Relaxed structures from a DFT study of amorphous Pd2Si; melt-quenched

They can include metastable forms, forms that only their symmetry keeps from distorting, and reference structures, such as a clean host or a free molecule. Many lattices were held, and may come from another functional. Learned potentials proposed many of the starting structures, and made any amorphous part.

A cell of the glass (94 Pd and 47 Si atoms), relaxed in PBEsol with its volume free:
141
Lattice="12.6583 0 0 0 12.6583 0 0 0 12.6583" pbc="T T T"
Si 9.545 2.522 0.141
Si 1.345 0.752 0.302
Pd 7.98 4.372 0.588
Pd 7.953 10.581 0.7
Pd 3.279 2.13 0.794
Si 1.154 9.521 0.831
Pd 5.451 12.266 0.777
Si 10.304 10.203 0.882
Pd 8.001 0.864 1.037
Pd 5.133 9.312 0.969
Pd 12.457 11.722 1.037
Si 3.713 7.41 1.141
Si 5.845 1.957 1.23
Pd 10.861 4.394 1.192
Pd 5.987 6.41 1.203
Pd 2.73 11.315 1.182
Pd 2.795 5.076 1.26
Si 0.403 5.671 1.465
Si 7.432 8.363 1.482
Pd 0.646 3.176 1.785
Pd 9.026 6.577 1.889
Pd 11.716 8.599 1.877
Pd 10.559 1.788 2.286
Pd 1.549 7.611 2.382
Pd 5.034 3.956 2.527
Pd 9.75 11.851 2.551
Pd 1.557 0.666 2.738
Si 4.706 11.43 2.772
Si 2.748 3.124 2.928
Si 7.204 5.12 2.895
Pd 7.458 2.714 2.964
Pd 9.249 9.058 2.988
Pd 4.506 1.168 3.191
Pd 3.588 9.426 3.213
Pd 0.919 10.461 3.196
Pd 6.53 9.919 3.252
Si 11.953 12.568 3.277
Pd 4.388 6.696 3.409
Si 11.636 3.622 3.485
Pd 11.736 6.226 3.47
Pd 7 12.623 3.559
Pd 9.419 4.53 3.863
Pd 1.766 5.245 3.869
Pd 7.148 7.297 3.893
Si 8.99 1.195 4.012
Si 12.583 8.518 4.144
Si 9.462 6.898 4.334
Si 8.534 10.83 4.343
Pd 0.943 2.708 4.576
Pd 11.112 10.531 4.616
Si 6.029 2.263 4.828
Si 5.207 8.525 4.763
Si 2.795 0.833 4.909
Pd 11.08 1.73 5.05
Pd 2.316 7.869 5.033
Pd 3.799 3.22 5.09
Pd 6.053 4.982 5.07
Si 2.4 10.505 5.062
Pd 4.492 11.806 5.147
Pd 0.59 12.48 5.266
Si 3.577 5.692 5.369
Si 0.512 6.405 5.638
Pd 8.356 2.743 5.736
Pd 11.533 4.534 5.813
Pd 11.053 7.748 5.822
Pd 6.955 10.152 5.954
Pd 9.381 12.29 6.008
Pd 6.756 0.447 6.295
Pd 8.954 5.684 6.449
Pd 0.51 9.577 6.35
Pd 6.298 7.537 6.642
Pd 1.738 4.593 6.746
Pd 4.089 9.523 6.697
Si 0.019 2.647 6.751
Si 11.6 11.604 6.765
Pd 2.236 1.809 7.001
Pd 5.756 3.107 7.09
Pd 2.323 11.659 7.239
Si 6.835 5.339 7.438
Si 5.525 11.333 7.499
Pd 4.396 5.665 7.557
Pd 8.957 8.307 7.64
Si 8.524 1.308 7.7
Pd 2.245 7.442 7.703
Si 8.597 10.632 7.786
Pd 10.574 2.513 7.919
Pd 12.255 6.252 7.87
Pd 4.542 0.722 7.979
Si 3.564 3.455 7.989
Si 11.321 8.607 8.062
Pd 0.118 0.68 8.216
Si 10.277 4.935 8.378
Pd 8.164 3.623 8.459
Si 4.551 8.024 8.455
Si 2.026 9.671 8.605
Pd 10.166 12.328 8.642
Pd 6.563 9.547 8.725
Pd 12.479 10.635 8.763
Pd 0.186 3.629 8.943
Si 6.258 1.963 9.12
Pd 7.235 12.428 9.075
Si 2.411 0.443 9.274
Pd 6.405 6.88 9.355
Pd 3.94 10.972 9.351
Pd 5.739 4.329 9.686
Pd 2.501 4.873 9.661
Pd 10.507 7.076 9.788
Pd 0.406 8.135 9.825
Si 8.36 8.128 9.965
Si 11.657 1.723 10.056
Pd 3.994 2.347 10.095
Si 2.626 7.233 10.054
Si 0.036 5.78 10.194
Pd 8.479 5.462 10.419
Pd 8.913 10.427 10.368
Pd 9.187 1.627 10.486
Si 11.108 11.238 10.561
Pd 10.81 4.097 10.771
Pd 4.39 8.603 10.805
Pd 1.468 2.175 10.935
Pd 0.452 12.362 10.912
Si 7.557 3.326 11.067
Pd 1.953 10.046 11.131
Pd 6.175 10.816 11.091
Pd 6.297 1.299 11.401
Pd 3.262 0.107 11.499
Si 6.46 5.806 11.609
Pd 4.114 6.036 11.636
Si 7.9 12.284 11.579
Si 3.042 3.857 11.777
Pd 6.852 8.178 11.797
Pd 11.978 9.547 11.897
Pd 0.746 4.534 11.999
Si 4.069 10.656 11.974
Pd 9.486 8.312 12.24
Si 9.728 5.881 12.348
Pd 11.852 6.784 12.342
Pd 1.835 7.462 12.3
Pd 11.829 1.901 12.39
Pd 5.379 3.723 12.399
Pd 10.131 12.373 12.359

A cell of the glass (94 Pd and 47 Si atoms), relaxed in PBEsol with its volume free:
141
Lattice="12.6449 0 0 0 12.6449 0 0 0 12.6449" pbc="T T T"
Pd 1.593 0.493 0.199
Pd 6.671 5.929 0.235
Pd 9.507 4.524 0.326
Pd 5.187 10.7 0.363
Pd 6.848 2.902 0.724
Si 9.073 2.15 0.848
Pd 4.452 4.267 0.854
Pd 2.253 5.914 0.88
Pd 7.893 10.291 0.877
Pd 9.026 7.214 1.064
Pd 0.539 10.571 1.081
Pd 4.292 1.177 1.166
Pd 10.546 9.668 1.346
Si 11.153 5.999 1.43
Si 4.609 6.558 1.414
Pd 3.367 8.672 1.394
Si 12.222 0.119 1.484
Pd 11.272 2.44 1.613
Pd 6.923 0.105 1.73
Pd 0.186 7.687 1.739
Pd 9.837 12.582 1.665
Si 2.52 3.305 1.817
Pd 6.269 8.328 1.876
Si 7.91 4.904 2.032
Pd 3.005 11.532 1.985
Pd 0.353 4.538 2.482
Pd 1.085 1.607 2.637
Si 4.812 10.103 2.729
Si 8.572 8.901 2.787
Si 5.878 1.898 2.898
Si 2.243 7.247 2.938
Pd 8.306 2.332 3.13
Pd 10.114 4.578 3.105
Si 12.104 9.57 3.115
Pd 5.947 4.297 3.152
Pd 3.103 4.997 3.408
Pd 10.612 7.582 3.433
Pd 3.649 2.193 3.624
Pd 7.839 6.682 3.629
Pd 1.863 9.629 3.642
Pd -0.001 11.839 3.629
Pd 7.044 10.488 3.7
Si 8.427 12.491 3.702
Pd 4.475 7.456 3.778
Pd 4.887 12.351 3.772
Si 0.029 6.413 3.925
Si 2.423 0.024 3.997
Si 12.073 2.932 3.977
Pd 9.892 10.59 4.135
Pd 10.611 0.981 4.304
Si 5.907 5.88 4.924
Si 9.667 5.899 5.047
Pd 6.784 1.102 5.142
Pd 4.428 9.93 5.082
Pd 7.919 4.304 5.213
Pd 1.163 1.809 5.322
Pd 0.786 4.534 5.319
Pd 1.796 7.299 5.267
Si 2.98 3.54 5.375
Pd 12.317 9.568 5.495
Si 8.896 2.107 5.583
Pd 6.523 8.224 5.589
Pd 5.291 3.313 5.841
Pd 10.697 3.679 5.811
Pd 9.35 8.177 5.918
Si 7.976 10.262 5.929
Si 11.51 12.018 5.864
Pd 3.819 5.657 6.043
Si 2.251 9.531 6.014
Pd 1.355 11.759 5.977
Pd 3.725 0.871 6.11
Pd 11.718 6.547 6.137
Si 5.534 11.771 6.112
Pd 10.047 10.615 7.164
Pd 10.053 0.903 7.252
Pd 6.298 5.709 7.264
Pd 3.845 8.139 7.251
Si 5.658 1.514 7.431
Pd 9.255 5.758 7.4
Si 11.256 8.524 7.365
Pd 7.57 12.218 7.438
Si 12.266 4.551 7.539
Pd 7.726 2.709 7.635
Pd 2.398 3.183 7.601
Si 7.538 7.678 7.63
Pd 3.523 11.075 7.555
Si 1.76 0.746 7.666
Pd 12.467 2.252 7.704
Pd 1.607 5.817 7.711
Pd 0.93 8.426 7.764
Pd 6.038 9.919 7.808
Pd 12.347 12.157 8.224
Si 3.984 5.697 8.416
Si 1.434 10.571 8.703
Pd 10.222 3.505 8.824
Pd 5.16 3.576 8.806
Pd 9.521 8.154 8.82
Pd 3.785 0.961 8.865
Si 7.778 4.836 8.918
Si 8.286 10.291 8.871
Pd 11.514 6.236 9.029
Si 8.793 1.446 9.417
Si 4.852 8.202 9.379
Si 5.103 11.562 9.425
Pd 11.66 9.812 9.47
Si 11.38 1.269 9.563
Pd 6.463 1 9.682
Pd 2.614 7.286 9.732
Pd 0.705 4.153 9.832
Pd 9.735 11.932 9.797
Si 2.878 2.924 9.906
Pd 7.075 8.514 9.943
Pd 5.975 6.057 9.995
Si 0.255 7.874 10.025
Pd 1.155 1.198 10.129
Pd 3.364 9.88 10.105
Pd 7.945 3.408 10.722
Si 10.587 4.86 10.748
Pd 8.704 6.267 10.749
Pd 3.586 5.009 10.813
Pd 7.022 11.075 10.862
Pd 0.978 11.079 10.954
Pd 9.451 9.225 11.318
Pd 3.676 12.306 11.264
Pd 4.63 2.256 11.373
Pd 10.429 2.445 11.43
Si 1.351 5.934 11.351
Si 5.82 4.205 11.476
Pd 8.231 0.715 11.832
Pd 11.342 7.136 11.828
Pd 4.958 8.044 11.819
Pd 11.536 12.554 11.788
Si 11.844 9.621 11.918
Pd 1.411 8.385 12.032
Si 5.84 0.251 12.133
Si 0.007 2.125 12.185
Pd 2.059 3.197 12.19
Si 9.513 11.367 12.22
Si 7.345 8.25 12.269
Pd 12.296 4.566 12.42
Si 2.784 10.427 12.437

A cell of the glass (94 Pd and 47 Si atoms), relaxed in PBEsol with its volume free:
141
Lattice="12.6479 0 0 0 12.6479 0 0 0 12.6479" pbc="T T T"
Pd 0.984 2.735 0.068
Si 1.126 7.847 0.207
Si 9.953 8.663 0.183
Si 5.845 11.189 0.444
Pd 7.876 9.714 0.792
Si 8.852 1.625 0.865
Pd 8.535 6.779 0.884
Pd 11.625 7.203 0.919
Pd 3.268 8.941 0.853
Si 1.619 0.516 0.984
Si 11.894 4.406 0.952
Pd 5.605 5.953 1.018
Pd 11.93 0.56 1.159
Pd 5.673 3.042 1.349
Pd 2.702 6.219 1.274
Pd 3.567 11.662 1.313
Pd 9.447 11.961 1.255
Si 5.137 0.74 1.612
Si 7.502 4.591 1.596
Pd 9.667 3.792 1.836
Si 6.599 7.947 1.792
Pd 0.98 10.883 1.792
Si 1.803 4.013 2.016
Pd 11.02 9.72 2.021
Pd 3.108 1.967 2.148
Si 4.293 4.656 2.473
Pd 5.559 9.995 2.502
Pd 7.342 0.74 2.579
Pd 12.241 2.891 2.723
Pd 0.239 5.618 2.778
Pd 1.343 8.202 2.76
Si 7.811 11.002 2.764
Pd 4.441 7.506 3.02
Si 2.996 9.983 3.095
Si 11.625 11.805 3.063
Pd 8.631 8.584 3.225
Pd 10.046 1.153 3.29
Si 11.694 7.842 3.284
Pd 0.921 0.539 3.449
Pd 7.226 6.105 3.477
Pd 10.124 6.056 3.574
Pd 7.556 3.283 3.677
Pd 4.91 12.341 3.802
Si 10.236 3.462 4.093
Pd 4.697 2.998 4.216
Pd 2.821 5.464 4.154
Pd 9.717 10.922 4.291
Si 6.478 8.312 4.408
Pd 0.009 10.064 4.45
Si 3.008 1.031 4.45
Pd 1.76 3.02 4.501
Si 6.375 1.297 4.772
Si 8.523 0.218 4.888
Si 2.771 7.714 4.851
Pd 7.023 10.655 5.034
Pd 2.535 11.363 4.983
Pd 12.118 4.556 5.136
Si 6.125 4.701 5.116
Pd 4.449 9.466 5.137
Pd 0.469 7.106 5.28
Pd 10.614 8.366 5.305
Pd 11.644 12.603 5.467
Pd 8.864 4.665 5.646
Pd 5.095 6.772 5.599
Si 12.324 2.275 5.714
Pd 8.119 7.331 5.856
Pd 9.698 2.019 6.01
Si 10.699 6.201 6.169
Si 8.787 9.659 6.241
Pd 4.447 0.886 6.332
Si 1.732 5.28 6.291
Pd 1.529 0.797 6.473
Pd 6.609 2.813 6.543
Si 5.169 11.288 6.527
Pd 1.836 9.058 6.647
Si 0.64 11.123 6.571
Pd 3.989 4.269 6.741
Pd 7.127 0.114 6.891
Pd 11.014 10.354 7.182
Pd 6.715 5.381 7.314
Pd 6.348 8.965 7.273
Si 9.991 12.473 7.266
Pd 1.218 3.309 7.407
Pd 11.078 4.038 7.595
Pd 3.19 6.821 7.566
Si 3.981 9.242 7.671
Si 3.259 2.201 7.806
Si 8.525 3.711 7.798
Pd 11.824 7.697 7.778
Pd 2.949 11.443 7.879
Pd 11.849 1.394 7.99
Pd 9.377 6.038 8.16
Pd 9.008 8.669 8.325
Pd 8.95 1.443 8.629
Pd 0.732 5.573 8.677
Pd 8.472 11.293 8.724
Si 4.965 5.741 8.802
Si 1.467 7.82 8.831
Si 0.819 12.502 8.839
Pd 5.495 11.071 8.886
Pd 0.608 10.098 8.999
Pd 4.746 1.011 9.447
Pd 6.763 2.978 9.401
Pd 7.175 6.857 9.427
Si 11.011 9.309 9.486
Pd 3.992 3.639 9.567
Pd 4.765 8.162 9.605
Pd 11.191 11.911 9.578
Si 7.048 0.438 9.693
Si 11.15 5.652 9.694
Si 7.075 9.231 9.668
Pd 1.905 1.757 9.764
Pd 9.47 3.801 9.964
Si 10.82 1.699 10.143
Pd 12.288 3.545 10.181
Si 3.078 12.121 10.223
Pd 2.969 6.079 10.331
Pd 12.396 7.542 10.536
Si 1.887 3.98 10.69
Pd 9.604 7.501 10.759
Pd 2.287 8.656 10.913
Pd 5.734 5.201 11.065
Pd 7.053 11.078 11.13
Pd 9.62 10.257 11.16
Pd 9.09 0.481 11.272
Si 5.363 2.758 11.426
Si 8.049 5.729 11.352
Pd 4.365 10.413 11.383
Pd 0.687 12.548 11.429
Pd 6.465 8.002 11.84
Pd 3.516 1.131 12.049
Pd 10.404 5.26 12.021
Si 4.18 7.236 12.016
Pd 12.396 9.881 11.973
Pd 7.778 3.404 12.133
Pd 0.713 5.508 12.109
Si 11.054 11.906 12.066
Si 2.056 10.692 12.184
Pd 10.776 2.504 12.347
Pd 6.598 0.86 12.385
Pd 3.537 4.036 12.47
